Relaxed structures: TiV2Si6

In TiV2Si6, one V atom in 8 was replaced by Cr, Fe or Nb. All runs used one cell of 36 atoms, in which the atoms and the lattice relaxed.

TiV2Si6 (C222), relaxed in r2SCAN:
{"group": "C222", "cell": {"a": 4.603, "b": 7.938, "c": 6.386}, "sites": [["Si", "4g", 0, 0.3406, 0], ["Si", "8l", 0.2438, 0.4164, 0.3371], ["Ti", "2a", 0, 0, 0], ["V", "4k", 0.25, 0.25, 0.6677]]}

TiV2Si6 (C222), relaxed in HSE06:
{"group": "C222", "cell": {"a": 4.595, "b": 7.928, "c": 6.351}, "sites": [["Si", "4g", 0, 0.3411, 0], ["Si", "8l", 0.2441, 0.4158, 0.3378], ["Ti", "2a", 0, 0, 0], ["V", "4k", 0.25, 0.25, 0.6679]]}

Cr substituting for V in TiV2Si6 (C222), 1 in 8, relaxed in r2SCAN:
36
Lattice="-4.5947 -0.0027 -6.3737 4.5947 0.0027 -6.3737 -4.5994 -7.9254 0" pbc="T T T"
Si -3.416 -7.252 -10.582
Si -3.483 -4.637 -10.582
Si -1.123 -3.302 -10.597
Si -1.177 -0.661 -10.597
Si -5.765 -7.258 -8.524
Si -1.184 -7.254 -8.527
Cr -3.45 -5.944 -8.492
Si -5.715 -4.634 -8.527
Si -1.134 -4.63 -8.524
Si -3.472 -3.3 -8.516
Si 1.117 -3.3 -8.523
V -1.15 -1.981 -8.488
Si -3.416 -0.663 -8.523
Si 1.173 -0.662 -8.516
Ti -0.009 -7.915 -6.375
Si -6.892 -6.667 -6.377
Si -2.312 -6.659 -6.394
Si -4.587 -5.229 -6.394
Si -0.007 -5.221 -6.377
Ti -6.89 -3.973 -6.375
Ti -2.297 -3.958 -6.367
Si -4.597 -2.703 -6.374
Si -0.002 -2.699 -6.368
Si -2.298 -1.263 -6.368
Si 2.297 -1.259 -6.374
Ti -0.003 -0.005 -6.367
V -5.744 -5.946 -4.264
V -1.156 -5.942 -4.264
V -3.449 -1.976 -4.254
V 1.15 -1.986 -4.254
Si -3.419 -7.262 -4.228
Si -3.48 -4.626 -4.228
Si -1.117 -3.301 -4.221
Si -1.182 -0.662 -4.221
V -3.45 -5.944 -2.118
V -1.15 -1.981 -2.116

Cr substituting for V in TiV2Si6 (C222), 1 in 8, relaxed in PBEsol:
36
Lattice="-4.5821 -0.0023 -6.3646 4.5821 0.0023 -6.3646 -4.586 -7.9076 0" pbc="T T T"
Si -3.411 -7.237 -10.57
Si -3.468 -4.624 -10.57
Si -1.125 -3.295 -10.585
Si -1.168 -0.659 -10.585
Si -5.745 -7.242 -8.509
Si -1.173 -7.239 -8.512
Cr -3.44 -5.931 -8.481
Si -5.706 -4.622 -8.512
Si -1.134 -4.62 -8.509
Si -3.458 -3.293 -8.502
Si 1.119 -3.293 -8.508
V -1.147 -1.977 -8.477
Si -3.412 -0.661 -8.508
Si 1.165 -0.661 -8.502
Ti -0.008 -7.899 -6.365
Si -6.873 -6.644 -6.367
Si -2.303 -6.639 -6.385
Si -4.576 -5.223 -6.385
Si -0.006 -5.218 -6.367
Ti -6.871 -3.963 -6.365
Ti -2.291 -3.95 -6.359
Si -4.584 -2.689 -6.365
Si -0.002 -2.686 -6.359
Si -2.291 -1.268 -6.359
Si 2.291 -1.265 -6.365
Ti -0.002 -0.004 -6.359
V -5.726 -5.933 -4.257
V -1.153 -5.928 -4.257
Si -3.415 -7.246 -4.225
Si -3.464 -4.615 -4.225
Si -1.12 -3.294 -4.218
V -3.44 -1.971 -4.247
V 1.147 -1.983 -4.247
Si -1.173 -0.66 -4.218
V -3.44 -5.931 -2.117
V -1.147 -1.977 -2.114

Cr substituting for V in TiV2Si6 (C222), 1 in 8, relaxed in HSE06:
36
Lattice="-4.5847 -0.0028 -6.342 4.5847 0.0028 -6.342 -4.5895 -7.9116 0" pbc="T T T"
Si -3.409 -7.233 -10.525
Si -3.475 -4.634 -10.525
Si -1.121 -3.291 -10.54
Si -1.174 -0.665 -10.54
Si -5.747 -7.238 -8.485
Si -1.178 -7.235 -8.489
Cr -3.442 -5.934 -8.451
Si -5.706 -4.632 -8.489
Si -1.137 -4.629 -8.485
Si -3.463 -3.287 -8.476
Si 1.115 -3.291 -8.484
Si -3.41 -0.665 -8.484
Si 1.168 -0.669 -8.476
V -1.147 -1.978 -8.443
Si -2.308 -6.648 -6.365
Si -4.576 -5.219 -6.365
Ti -0.011 -7.9 -6.343
Si -6.877 -6.66 -6.347
Si -0.008 -5.207 -6.347
Ti -6.874 -3.967 -6.343
Ti -2.292 -3.949 -6.333
Si -4.587 -2.702 -6.343
Si -0.003 -2.699 -6.336
Si -2.292 -1.257 -6.336
Si 2.293 -1.254 -6.343
Ti -0.003 -0.006 -6.333
Si -3.411 -7.244 -4.203
V -5.734 -5.935 -4.246
V -1.15 -5.932 -4.246
Si -3.473 -4.624 -4.203
Si -1.117 -3.289 -4.196
V -3.441 -1.975 -4.236
V 1.146 -1.981 -4.236
Si -1.177 -0.667 -4.196
V -3.442 -5.934 -2.106
V -1.147 -1.978 -2.104

Fe substituting for V in TiV2Si6 (C222), 1 in 8, relaxed in r2SCAN:
36
Lattice="-4.5924 -0.0071 -6.3715 4.5924 0.0071 -6.3715 -4.6047 -7.912 0" pbc="T T T"
Si -3.419 -7.229 -10.58
Si -3.488 -4.639 -10.58
Si -1.126 -3.3 -10.597
Si -1.177 -0.656 -10.597
Si -5.793 -7.26 -8.518
Si -1.18 -7.236 -8.525
Fe -3.453 -5.934 -8.498
Si -5.727 -4.632 -8.525
Si -1.114 -4.608 -8.518
Si -3.471 -3.286 -8.507
Si 1.113 -3.292 -8.519
V -1.151 -1.978 -8.487
Si -3.415 -0.664 -8.519
Si 1.169 -0.67 -8.507
Ti -0.025 -7.888 -6.378
Si -6.887 -6.656 -6.378
Si -2.327 -6.637 -6.4
Si -4.58 -5.231 -6.4
Si -0.02 -5.212 -6.378
Ti -6.882 -3.98 -6.378
Ti -2.299 -3.942 -6.36
Si -4.596 -2.701 -6.372
Si -0.006 -2.69 -6.36
Si -2.296 -1.266 -6.36
Si 2.294 -1.255 -6.372
Ti -0.004 -0.014 -6.36
V -5.743 -5.939 -4.26
V -1.163 -5.929 -4.26
V -3.45 -1.964 -4.252
V 1.148 -1.992 -4.252
Si -3.427 -7.248 -4.225
Si -3.48 -4.62 -4.225
Si -1.118 -3.3 -4.22
Si -1.185 -0.656 -4.22
V -3.453 -5.934 -2.113
V -1.151 -1.978 -2.119

Fe substituting for V in TiV2Si6 (C222), 1 in 8, relaxed in PBEsol:
36
Lattice="-4.5799 -0.0061 -6.3626 4.5799 0.0061 -6.3626 -4.5905 -7.8953 0" pbc="T T T"
Si -3.411 -7.216 -10.566
Si -3.474 -4.627 -10.566
Si -1.128 -3.295 -10.584
Si -1.167 -0.653 -10.584
Si -5.768 -7.243 -8.504
Fe -3.443 -5.921 -8.486
Si -1.118 -4.6 -8.504
Si -3.455 -3.275 -8.493
Si 1.114 -3.287 -8.505
V -1.148 -1.974 -8.475
Si -3.41 -0.66 -8.505
Si 1.16 -0.672 -8.493
Ti -0.023 -7.872 -6.368
Si -6.867 -6.632 -6.368
Si -2.316 -6.62 -6.39
Si -4.57 -5.223 -6.39
Si -0.019 -5.211 -6.368
Ti -6.863 -3.971 -6.368
Ti -2.293 -3.936 -6.352
Si -4.584 -2.686 -6.362
Si -0.005 -2.677 -6.352
Si -2.29 -1.271 -6.352
Si 2.288 -1.262 -6.362
Ti -0.002 -0.012 -6.352
V -5.725 -5.928 -4.254
V -1.161 -5.915 -4.254
Si -3.421 -7.234 -4.223
Si -3.465 -4.609 -4.223
Si -1.12 -3.293 -4.217
V -3.441 -1.959 -4.244
V 1.146 -1.989 -4.244
Si -1.175 -0.655 -4.217
Si -5.747 -7.23 -2.149
V -3.443 -5.921 -2.113
Si -1.139 -4.613 -2.149
V -1.148 -1.974 -2.116

Fe substituting for V in TiV2Si6 (C222), 1 in 8, relaxed in HSE06:
36
Lattice="-4.5823 -0.0081 -6.3418 4.5823 0.0081 -6.3418 -4.5963 -7.8974 0" pbc="T T T"
Si -3.42 -7.21 -10.532
Si -3.475 -4.636 -10.532
Si -1.124 -3.287 -10.546
Si -1.175 -0.662 -10.546
Si -5.788 -7.246 -8.48
Si -1.182 -7.219 -8.489
Fe -3.447 -5.923 -8.458
Si -5.713 -4.628 -8.489
Si -1.106 -4.6 -8.48
Si -3.467 -3.28 -8.471
Si 1.113 -3.279 -8.483
Si -3.412 -0.67 -8.483
Si 1.169 -0.669 -8.471
V -1.149 -1.974 -8.444
Ti -0.029 -7.87 -6.351
Si -2.323 -6.623 -6.37
Si -4.571 -5.223 -6.37
Ti -6.865 -3.976 -6.351
Si -6.876 -6.647 -6.345
Si -0.019 -5.199 -6.345
Ti -2.294 -3.931 -6.327
Si -4.586 -2.698 -6.343
Si -0.005 -2.69 -6.332
Si -2.293 -1.259 -6.332
Si 2.288 -1.25 -6.343
Ti -0.004 -0.017 -6.327
Si -3.425 -7.228 -4.2
V -5.738 -5.926 -4.238
V -1.156 -5.92 -4.238
Si -3.469 -4.618 -4.2
Si -1.116 -3.287 -4.197
V -3.44 -1.964 -4.236
V 1.142 -1.985 -4.236
Si -1.182 -0.661 -4.197
V -3.447 -5.923 -2.096
V -1.149 -1.974 -2.109

Nb substituting for V in TiV2Si6 (C222), 1 in 8, relaxed in r2SCAN:
36
Lattice="-4.6254 0.0049 -6.4112 4.6254 -0.0049 -6.4112 -4.6169 -7.9769 0" pbc="T T T"
Si -3.424 -7.352 -10.704
Si -3.501 -4.614 -10.704
Si -1.125 -3.317 -10.663
Si -1.183 -0.672 -10.663
Si -5.84 -7.33 -8.571
Si -1.085 -4.635 -8.571
Si -3.495 -3.28 -8.58
Si 1.13 -3.322 -8.574
Si -3.438 -0.666 -8.574
Si 1.186 -0.708 -8.58
Nb -3.463 -5.983 -8.537
V -1.154 -1.994 -8.543
Ti -4.614 -7.975 -6.414
Si -6.931 -6.694 -6.412
Si -2.273 -6.73 -6.36
Si 0.006 -5.272 -6.412
Si -4.653 -5.235 -6.36
Ti -2.311 -3.99 -6.414
Ti 2.309 -3.981 -6.413
Si -4.625 -2.711 -6.413
Si 0.001 -2.72 -6.417
Si -2.309 -1.269 -6.417
Si 2.317 -1.277 -6.413
Ti -4.618 -0.008 -6.413
V -5.779 -5.982 -4.269
V -1.146 -5.983 -4.269
Si -1.128 -3.316 -4.253
V -3.465 -2.002 -4.289
V 1.156 -1.987 -4.289
Si -1.181 -0.673 -4.253
Si -3.439 -7.311 -4.243
Si -3.486 -4.654 -4.243
Si -5.766 -7.332 -2.158
Si -1.159 -4.634 -2.158
V -3.463 -5.983 -2.13
V -1.154 -1.994 -2.13

Nb substituting for V in TiV2Si6 (C222), 1 in 8, relaxed in PBEsol:
36
Lattice="-4.6102 0.0043 -6.4015 4.6102 -0.0043 -6.4015 -4.6028 -7.9557 0" pbc="T T T"
Si -3.421 -7.329 -10.689
Si -3.484 -4.605 -10.689
Si -1.128 -3.308 -10.649
Si -1.174 -0.67 -10.649
Si -5.815 -7.31 -8.556
Si -1.089 -4.623 -8.556
Si -3.477 -3.273 -8.564
Si 1.131 -3.313 -8.558
Si -3.433 -0.665 -8.558
Si 1.176 -0.704 -8.564
Nb -3.452 -5.967 -8.524
V -1.151 -1.989 -8.531
Ti -4.6 -7.954 -6.405
Si -6.91 -6.668 -6.403
Si -2.268 -6.702 -6.35
Si 0.005 -5.265 -6.403
Si -4.636 -5.232 -6.35
Ti -2.304 -3.98 -6.405
Ti 2.302 -3.97 -6.404
Si -4.611 -2.697 -6.404
Si 0 -2.704 -6.407
Si -2.301 -1.274 -6.407
Si 2.309 -1.281 -6.404
Ti -4.603 -0.008 -6.404
V -5.761 -5.966 -4.261
V -1.143 -5.967 -4.261
V -3.454 -1.996 -4.282
V 1.153 -1.981 -4.282
Si -3.435 -7.291 -4.239
Si -3.469 -4.642 -4.239
Si -1.129 -3.307 -4.248
Si -1.172 -0.67 -4.248
Si -5.746 -7.31 -2.151
Si -1.158 -4.623 -2.151
V -3.452 -5.967 -2.127
V -1.151 -1.989 -2.128

Nb substituting for V in TiV2Si6 (C222), 1 in 8, relaxed in HSE06:
36
Lattice="-4.6168 0.005 -6.3779 4.6168 -0.005 -6.3779 -4.6082 -7.965 0" pbc="T T T"
Si -3.42 -7.337 -10.647
Si -3.492 -4.611 -10.647
Si -1.125 -3.308 -10.603
Si -1.179 -0.675 -10.603
Si -5.827 -7.314 -8.531
Nb -3.456 -5.974 -8.491
Si -1.085 -4.633 -8.531
Si -3.487 -3.274 -8.541
Si 1.128 -3.312 -8.534
V -1.152 -1.991 -8.498
Si -3.432 -0.67 -8.534
Si 1.183 -0.708 -8.541
Ti -4.605 -7.964 -6.38
Si -6.917 -6.687 -6.379
Si 0.005 -5.26 -6.379
Ti -2.307 -3.983 -6.38
Ti 2.305 -3.974 -6.38
Si -4.616 -2.711 -6.379
Si 0 -2.72 -6.384
Si -2.304 -1.263 -6.384
Si 2.312 -1.271 -6.379
Ti -4.609 -0.009 -6.38
Si -2.268 -6.725 -6.325
Si -4.644 -5.222 -6.325
V -3.459 -1.998 -4.268
V 1.155 -1.984 -4.268
Si -3.435 -7.296 -4.216
V -5.768 -5.974 -4.248
V -1.144 -5.974 -4.248
Si -3.477 -4.652 -4.216
Si -1.126 -3.307 -4.226
Si -1.178 -0.676 -4.226
Si -5.754 -7.315 -2.15
V -3.456 -5.974 -2.118
Si -1.158 -4.632 -2.15
V -1.152 -1.991 -2.118
